Relaxed surfaces of SbGaGe14 (F-43m)

Miller indices refer to the conventional cell with roughly a = 11.5 Å. A slab's termination, or an adsorbate's site, needn't be the most stable one. Unless it was free, the lattice is the bulk crystal's, which may come from another functional.

A (100) slab (2 Ga, 28 Ge and 2 Sb atoms), relaxed in r2SCAN with the first 16 atoms held:
32
Lattice="8.1162 0 0 0 8.1162 0 0 0 24.4293" pbc="T T F"
Ge 2.079 1.98 10.08
Ge 6.038 1.98 10.08
Ge 2.079 6.137 10.08
Ge 6.038 6.137 10.08
Ge 1.901 4.058 11.424
Ge 6.216 4.058 11.424
Ge 1.978 0 11.55
Ge 6.138 0 11.55
Ga 0 0 12.949
Ge 4.058 0 12.879
Sb 4.058 4.058 12.949
Ge 0 4.058 13.019
Ge 0 1.978 14.348
Ge 0 6.138 14.348
Ge 4.058 1.901 14.475
Ge 4.058 6.216 14.475
Ge 4.645 0 6.949
Sb 7.541 0 6.969
Ge 0.791 4.058 7.759
Ga 3.366 4.058 7.819
Ge 4.105 1.863 8.572
Ge 4.105 6.254 8.572
Ge 8.068 1.96 8.698
Ge 8.068 6.157 8.698
Ge 6.102 1.935 15.88
Ge 2.007 2.152 15.886
Ge 2.007 5.964 15.886
Ge 6.102 6.181 15.88
Ge 2.939 0 16.648
Ge 5.116 4.058 16.648
Ge 5.406 0 17.408
Ge 2.68 4.058 17.441

A (111) slab (2 Ga, 28 Ge and 2 Sb atoms), relaxed in r2SCAN with the first 16 atoms held:
32
Lattice="8.1162 0 0 -4.0581 7.0289 0 0 0 25.0683" pbc="T T F"
Ge 2.157 1.246 10.38
Ge 5.959 1.246 10.38
Ge 4.058 4.538 10.38
Ge 0 4.686 10.37
Sb 0 0 11.261
Ge -1.98 3.543 11.301
Ge 1.98 3.543 11.301
Ge 0 6.972 11.301
Ge 4.058 0.059 13.767
Ge 2.08 3.485 13.767
Ge 6.036 3.485 13.767
Ge 0 0 13.903
Ge 0 2.4 14.534
Ge -1.98 5.829 14.534
Ge 1.98 5.829 14.534
Ga 4.058 2.343 14.574
Ge 4.058 2.343 6.639
Ge 0 2.316 7.531
Ge -2.052 5.871 7.531
Ge 2.052 5.871 7.531
Ga 0 4.686 7.823
Ge 2.138 1.234 7.869
Ge 5.978 1.234 7.869
Ge 4.058 4.56 7.869
Ge 0 2.333 17.019
Ge -2.038 5.863 17.019
Ge 2.038 5.863 17.019
Ge 4.058 2.343 17.117
Ge 2.024 1.169 17.784
Ge 6.092 1.169 17.784
Ge 4.058 4.692 17.784
Sb 0 4.686 18.257

A (211) slab (5 Ga, 70 Ge and 5 Sb atoms), relaxed in r2SCAN with the first 32 atoms held:
80
Lattice="8.1162 0 0 0 19.8806 0 0 0 24.9113" pbc="T T F"
Ge 1.901 14.135 10.639
Ge 6.216 14.135 10.639
Ge 2.08 4.121 10.742
Ge 6.036 4.121 10.742
Ge 1.98 6.586 10.685
Ge 6.137 6.586 10.685
Ge 2.079 16.608 10.742
Ge 6.038 16.608 10.742
Ge 0 3.354 11.827
Ge 0 10.748 11.826
Ge 4.058 0.891 11.885
Ga 4.058 3.313 11.885
Ge 4.058 10.611 11.885
Ge 0 13.213 11.942
Sb 4.058 13.254 11.885
Ge 0 0.881 12.033
Ge 2.157 7.508 12.982
Ge 5.959 7.508 12.982
Ge 2.079 19.84 13.027
Ge 6.038 19.84 13.027
Ge 1.98 9.981 13.085
Ge 6.137 9.981 13.085
Ge 1.978 17.375 13.085
Ge 6.138 17.375 13.085
Ge 0 3.985 14.228
Ge 4.058 4.121 14.169
Sb 0 6.627 14.228
Ge 0 14.144 14.228
Ga 0 16.567 14.228
Ge 4.058 16.608 14.17
Ge 4.058 6.586 14.285
Ge 4.058 14.135 14.376
Ge 4.123 13.965 6.735
Sb 4.736 6.708 7.062
Ge 7.554 6.696 7.053
Ge 7.47 16.649 7.189
Ga 5.009 16.103 7.636
Ge 4.16 4.287 7.812
Ge 7.996 4.422 7.795
Ge 8.037 14.381 7.754
Ge 5.981 0.55 8.024
Ge 2.165 0.725 8.003
Ge 2.173 13.437 8.248
Ge 5.955 13.201 8.271
Ge 6.121 2.995 8.447
Ge 1.987 3.244 8.405
Ge 6.096 10.86 8.795
Ge 1.949 11.042 8.75
Ge 4.056 0.045 9.549
Sb 0.033 0.05 9.511
Ge 8.097 7.365 9.453
Ga 0.02 9.795 9.477
Ge 3.99 9.905 9.48
Ge 8.111 17.265 9.545
Ge 4.042 17.443 9.471
Ge 4.075 7.406 9.576
Ge 2.049 0.86 15.376
Ge 6.066 0.862 15.375
Ge 1.918 10.778 15.449
Ge 6.192 10.778 15.449
Ge 2.008 13.261 15.419
Ge 6.107 13.262 15.42
Ge 2.032 3.375 15.462
Ge 6.083 3.379 15.46
Ga 4.056 9.772 16.093
Ge 8.114 19.72 16.277
Ge 4.049 17.531 16.507
Ge 4.053 7.362 16.668
Ge 0.002 7.797 16.707
Ge 8.109 17.296 16.664
Ge 8.114 10.269 16.935
Sb 4.056 0.238 17.005
Ge 1.877 6.251 17.169
Ge 6.237 6.252 17.156
Ge 2.128 16.177 17.185
Ge 5.972 16.175 17.18
Ge 1.326 4.003 17.811
Ge 6.801 4.009 17.804
Ge 2.707 13.913 17.771
Ge 5.388 13.916 17.766

A (311) slab (6 Ga, 84 Ge and 6 Sb atoms), relaxed in r2SCAN with the first 40 atoms held:
96
Lattice="14.0577 0 0 4.6859 15.5414 0 0 0 24.6623" pbc="T T F"
Ge 9.372 3.398 10.601
Ge 10.617 7.529 10.601
Ge 11.715 11.169 10.601
Ge 12.96 15.3 10.601
Ge 2.402 3.514 10.672
Ge 4.745 11.285 10.672
Ge 3.589 7.395 10.82
Ge 5.931 15.166 10.82
Ge 1.143 1.826 11.96
Ge 8.172 1.775 12.044
Ge 2.286 5.617 11.96
Sb 9.372 5.651 11.981
Ge 10.515 9.545 12.044
Ge 3.486 9.597 11.96
Ge 4.629 13.388 11.96
Sb 11.715 13.422 11.981
Ge 12.857 2.428 12.446
Ge 5.828 2.481 12.359
Ge 6.881 6.403 12.441
Ge 14.058 6.411 12.446
Ge 15.2 10.199 12.446
Ge 8.171 10.252 12.359
Ge 9.224 14.173 12.441
Ge 16.401 14.182 12.446
Ge 12.915 4.583 13.648
Ge 15.258 12.354 13.648
Ge 4.743 0.741 13.732
Ga 11.715 0.706 13.711
Ge 5.886 4.531 13.732
Ge 7.086 8.512 13.732
Ga 14.058 8.477 13.711
Ge 8.229 12.302 13.732
Ge 2.343 1.279 14.062
Ge 9.43 1.395 14.133
Ge 3.589 5.41 14.062
Ge 4.686 9.05 14.062
Ge 11.773 9.166 14.133
Ge 5.931 13.181 14.062
Ge 10.617 5.276 14.28
Ge 12.96 13.047 14.28
Ge 12.617 13.075 7.235
Ge 10.355 5.309 7.257
Ge 2.9 1.802 7.597
Ge 11.332 9.156 8.044
Ge 8.818 1.502 8.206
Sb 0.578 0.656 8.399
Ge 8.442 3.964 8.366
Ge 9.504 7.465 8.377
Ge 7.041 8.339 8.426
Sb 16.454 8.408 8.425
Ge 10.838 11.62 8.352
Ge 11.793 15.269 8.355
Ge 11.215 0.801 8.666
Ge 4.713 0.538 8.847
Ge 14.729 3.316 8.857
Ge 12.469 4.623 8.871
Ge 14.759 12.482 8.858
Ge 13.756 8.545 9.011
Ge 16.812 11.045 9.035
Ge 6.184 4.453 9.295
Ge 8.55 12.058 9.328
Ga 4.7 2.673 10.123
Ge 5.98 6.778 10.118
Ga 7.027 10.248 10.052
Ge 8.246 14.373 10.196
Ge 15.265 14.492 10.248
Ge 11.718 2.68 10.256
Ge 12.903 6.617 10.3
Ge 14.06 10.588 10.337
Ge 9.246 3.545 15.465
Ge 10.381 7.543 15.479
Ge 12.818 15.275 15.464
Sb 2.747 3.407 15.584
Ge 3.71 7.374 15.586
Sb 4.977 11.206 15.607
Ge 11.9 11.197 15.598
Ge 6.237 15.074 15.602
Ge 13.167 0.3 15.881
Ge 14.251 4.252 15.874
Ge 15.267 8.181 15.939
Ge 16.333 11.885 15.884
Ge 5.754 0.539 15.958
Ge 6.807 4.186 15.983
Ge 8.003 8.296 16.006
Ge 9.318 11.842 15.958
Ga 6.18 6.595 16.33
Ga 8.789 14.249 16.325
Ge 12.669 2.578 16.614
Ge 16.155 14.246 16.57
Ge 11.796 6.098 16.869
Ge 14.579 10.405 17.008
Ge 5.153 2.678 17.193
Ge 14.186 6.321 17.236
Ge 7.527 10.49 17.167
Ge 10.778 3.837 17.457
Ge 13.94 14.411 17.495

A (100) slab (4 Ga, 56 Ge and 4 Sb atoms), relaxed in r2SCAN:
64
Lattice="11.4781 0 0 0 11.4781 0 0 0 25.8981" pbc="T T F"
Ge 3.149 2.274 7.157
Sb 0.21 10.69 7.213
Ga 4.976 0.687 7.819
Ge 1.934 8.795 8.069
Ge 7.284 1.471 8.326
Ge 10.552 4.784 8.367
Ge 4.143 9.939 8.614
Ge 1.405 1.273 8.677
Ge 0.965 6.643 8.82
Ge 3.964 3.738 8.901
Ge 7.939 7.877 8.983
Ge 9.815 9.744 8.954
Ge 6.027 2.898 9.933
Ge 11.444 2.926 9.927
Ge 8.559 0.118 10.006
Ge 8.855 5.778 9.976
Ge 5.745 8.607 10.013
Ge 2.863 5.63 10.073
Ge 2.84 11.421 10.192
Ge 0.08 8.584 10.282
Ge 4.25 1.656 11.344
Ge 10.12 1.439 11.434
Ge 7.275 4.434 11.42
Ge 4.39 7.033 11.432
Ge 7.285 10.023 11.44
Ge 1.556 4.056 11.488
Ge 9.993 7.257 11.632
Ge 1.43 10.088 11.683
Ge 8.688 2.92 12.786
Ge 2.906 8.499 12.808
Sb 5.756 0.134 12.886
Ga 5.753 5.654 12.906
Ga 0.014 0.085 12.992
Sb 0.017 5.605 13.012
Ge 2.949 2.819 13.112
Ge 8.645 8.718 13.09
Ge 7.169 7.129 14.215
Ge 4.254 9.96 14.266
Ge 7.295 1.683 14.41
Ge 1.536 1.305 14.478
Ge 4.381 4.3 14.464
Ge 1.546 7.194 14.459
Ge 10.129 10.184 14.466
Ge 9.989 4.083 14.554
Ge 5.819 8.633 15.616
Ge 8.579 5.796 15.706
Ge 8.602 0.109 15.825
Ge 2.82 5.622 15.892
Ge 0.006 8.61 15.885
Ge 3.116 11.439 15.922
Ge 0.288 2.841 15.965
Ge 5.705 2.813 15.971
Ge 4.076 7.473 16.945
Ge 2.2 9.34 16.915
Ge 9.703 2.001 16.997
Ge 6.704 10.574 17.078
Ge 7.144 4.466 17.221
Ge 9.882 7.279 17.285
Ge 4.813 0.955 17.531
Ge 1.545 4.268 17.572
Ge 7.673 8.422 17.829
Ga 10.715 5.052 18.08
Ge 8.888 3.465 18.741
Sb 5.949 6.527 18.685
